Relaxed surfaces of Be3Cu13Ge2 (P-6m2)

Miller indices refer to the conventional cell with roughly a = 7.6 Å, c = 4.1 Å. A slab's termination, or an adsorbate's site, needn't be the most stable one. Unless it was free, the lattice is the bulk crystal's, which may come from another functional.

A (10-10) slab (6 Be, 26 Cu and 4 Ge atoms), relaxed in r2SCAN with the first 12 atoms held:
36
Lattice="4.0856 0 0 0 7.5981 0 0 0 25.8427" pbc="T T F"
Cu 2.043 1.259 11.407
Cu 2.043 6.339 11.407
Ge 2.043 3.799 11.457
Cu 0 0 12.091
Cu 0 2.525 12.193
Cu 0 5.074 12.193
Ge 2.043 0 13.65
Cu 2.043 2.572 13.681
Cu 2.043 5.026 13.681
Cu 0 1.351 14.43
Cu 0 6.247 14.43
Be 0 3.799 14.451
Ge 2.043 3.799 7.094
Cu 2.043 1.217 7.159
Cu 2.043 6.381 7.159
Cu 0 2.463 7.808
Cu 0 5.135 7.808
Be 0 0 7.868
Cu 2.043 0 9.277
Cu 2.043 2.495 9.289
Cu 2.043 5.103 9.289
Be 0 1.197 9.969
Cu 0 3.799 9.959
Be 0 6.401 9.969
Cu 2.043 3.799 15.84
Cu 2.043 1.285 15.905
Cu 2.043 6.313 15.905
Cu 0 0 16.506
Be 0 2.56 16.495
Be 0 5.039 16.495
Cu 2.043 2.544 18.019
Cu 2.043 5.054 18.019
Ge 2.043 0 18.298
Cu 0 3.799 18.399
Cu 0 1.329 18.557
Cu 0 6.269 18.557

A (0001) slab (9 Be, 39 Cu and 6 Ge atoms), relaxed in r2SCAN with the first 18 atoms held:
54
Lattice="7.5981 0 0 -3.799 6.5801 0 0 0 24.354" pbc="T T F"
Cu 0 0 11.156
Cu -1.227 2.162 11.156
Cu 1.227 2.162 11.156
Ge 3.799 2.193 11.156
Cu -2.54 4.436 11.156
Ge 0 4.387 11.156
Cu 2.54 4.436 11.156
Cu -1.313 6.562 11.156
Cu 1.313 6.562 11.156
Be 0 1.392 13.198
Cu 2.448 1.414 13.198
Cu 5.15 1.414 13.198
Cu -1.275 3.651 13.198
Cu 1.275 3.651 13.198
Cu 3.799 3.753 13.198
Be -2.593 5.884 13.198
Cu 0 5.858 13.198
Be 2.593 5.884 13.198
Ge 0 4.387 6.842
Ge 3.799 2.193 6.908
Cu -1.238 2.182 7.097
Cu 1.238 2.182 7.097
Cu -2.529 4.417 7.097
Cu 2.529 4.417 7.097
Cu -1.29 6.562 7.097
Cu 1.29 6.562 7.097
Cu 0 0 7.366
Cu 2.484 1.434 9.094
Cu 5.114 1.434 9.094
Be 0 1.454 9.148
Cu -1.255 3.662 9.108
Cu 1.255 3.662 9.108
Cu 3.799 3.712 9.094
Cu 0 5.836 9.108
Be -2.539 5.853 9.148
Be 2.539 5.853 9.148
Cu 0 0 15.147
Cu -1.231 2.17 15.239
Cu 1.231 2.17 15.239
Cu -2.535 4.429 15.239
Cu 2.535 4.429 15.239
Cu -1.305 6.561 15.239
Cu 1.305 6.561 15.239
Ge 3.799 2.193 15.347
Ge 0 4.387 15.263
Be 0 1.414 17.171
Be -2.575 5.873 17.171
Be 2.575 5.873 17.171
Cu 2.396 1.384 17.335
Cu 5.202 1.384 17.335
Cu -1.278 3.649 17.326
Cu 1.278 3.649 17.326
Cu 3.799 3.813 17.335
Cu 0 5.863 17.326

A (11-20) slab (9 Be, 39 Cu and 6 Ge atoms), relaxed in r2SCAN:
54
Lattice="4.0856 0 0 0 13.1602 0 0 0 26.7106" pbc="T T F"
Cu 2.043 0.121 7.224
Cu 0 12.014 7.461
Cu 2.043 11.013 8.285
Cu 2.043 2.182 8.392
Cu 0 9.715 8.44
Be 0 0.835 8.492
Ge 2.043 8.676 9.29
Cu 0 2.864 9.603
Ge 2.043 4.361 9.566
Cu 2.043 13.152 9.62
Cu 0 7.375 9.701
Be 0 11.748 9.697
Be 0 0.651 10.836
Cu 2.043 6.546 10.766
Cu 2.043 10.9 10.755
Cu 2.043 2.108 10.874
Cu 0 5.142 10.87
Cu 0 9.493 10.89
Cu 2.043 8.641 12.04
Cu 0 11.689 12.05
Cu 0 2.942 12.096
Cu 2.043 4.388 12.123
Be 0 7.227 12.131
Cu 2.043 13.096 12.063
Cu 0 0.705 13.355
Ge 2.043 2.139 13.355
Be 0 5.166 13.355
Cu 2.043 6.527 13.355
Cu 0 9.323 13.355
Ge 2.043 10.867 13.355
Cu 0 2.942 14.614
Cu 2.043 4.388 14.588
Be 0 7.227 14.58
Cu 2.043 13.096 14.647
Cu 2.043 8.641 14.671
Cu 0 11.689 14.661
Cu 2.043 2.108 15.837
Cu 0 5.142 15.841
Cu 0 9.493 15.82
Be 0 0.651 15.875
Cu 2.043 6.546 15.944
Cu 2.043 10.9 15.955
Cu 0 7.375 17.01
Be 0 11.748 17.014
Cu 0 2.864 17.107
Ge 2.043 4.361 17.145
Cu 2.043 13.152 17.091
Ge 2.043 8.676 17.42
Be 0 0.835 18.219
Cu 2.043 2.182 18.318
Cu 0 9.715 18.27
Cu 2.043 11.013 18.426
Cu 0 12.014 19.25
Cu 2.043 0.121 19.486

A (21-30) slab (15 Be, 65 Cu and 10 Ge atoms), relaxed in r2SCAN with the first 48 atoms held:
90
Lattice="4.0856 0 0 0 20.1026 0 0 0 29.2046" pbc="T T F"
Cu 0 3.354 11.44
Cu 0 9.956 11.468
Cu 0 16.758 11.456
Cu 2.043 0.488 11.953
Cu 2.043 7.18 12.002
Cu 2.043 13.907 12.044
Cu 0 19.177 12.186
Be 0 5.812 12.265
Cu 0 12.508 12.352
Ge 2.043 2.872 12.831
Cu 2.043 9.523 12.833
Cu 2.043 16.226 12.847
Cu 0 1.427 13.109
Be 0 8.091 13.055
Be 0 14.815 13.173
Cu 2.043 5.288 13.616
Cu 2.043 12.004 13.693
Ge 2.043 18.667 13.66
Cu 0 3.835 13.944
Cu 0 10.533 13.927
Cu 0 17.135 13.955
Cu 2.043 7.668 14.44
Cu 2.043 0.984 14.531
Cu 2.043 14.359 14.489
Cu 0 6.254 14.673
Be 0 12.992 14.752
Cu 0 19.688 14.839
Cu 2.043 3.303 15.334
Ge 2.043 10.051 15.318
Cu 2.043 16.702 15.32
Be 0 15.271 15.542
Cu 0 8.606 15.596
Be 0 1.892 15.66
Ge 2.043 5.744 16.147
Cu 2.043 12.467 16.103
Cu 2.043 19.183 16.18
Cu 0 4.212 16.442
Cu 0 11.015 16.431
Cu 0 17.713 16.415
Cu 2.043 14.847 16.927
Cu 2.043 1.436 16.976
Cu 2.043 8.164 17.018
Be 0 0.069 17.239
Cu 0 13.434 17.161
Cu 0 6.765 17.326
Cu 2.043 3.779 17.807
Cu 2.043 10.483 17.822
Ge 2.043 17.231 17.805
Cu 2.043 19.847 7.196
Cu 0 18.638 7.659
Cu 2.043 2.001 7.939
Be 0 0.698 8.288
Ge 2.043 4.394 8.707
Cu 2.043 17.796 8.66
Cu 0 2.93 8.98
Cu 0 16.538 9.033
Cu 2.043 0.051 9.557
Cu 2.043 6.757 9.609
Cu 0 5.389 9.867
Be 0 18.778 9.888
Ge 2.043 15.68 10.119
Cu 2.043 2.378 10.364
Cu 2.043 9.041 10.403
Be 0 0.936 10.617
Be 0 7.664 10.686
Cu 0 14.449 10.764
Cu 2.043 18.15 11.107
Cu 2.043 4.814 11.212
Ge 2.043 11.471 11.194
Cu 0 15.81 17.912
Be 0 2.406 18.021
Be 0 9.065 18.092
Ge 2.043 12.967 18.607
Cu 2.043 19.662 18.626
Cu 2.043 6.21 18.717
Cu 0 4.807 18.835
Cu 0 18.326 18.755
Cu 0 11.492 18.887
Cu 0 0.612 19.436
Cu 2.043 1.944 19.439
Cu 2.043 8.634 19.422
Be 0 7.249 19.603
Cu 2.043 11.04 20.213
Cu 0 2.914 20.368
Be 0 9.692 20.352
Ge 2.043 4.264 20.557
Cu 2.043 6.777 21.126
Cu 0 5.474 21.193
Cu 0 7.926 21.729
Cu 2.043 9.222 21.738
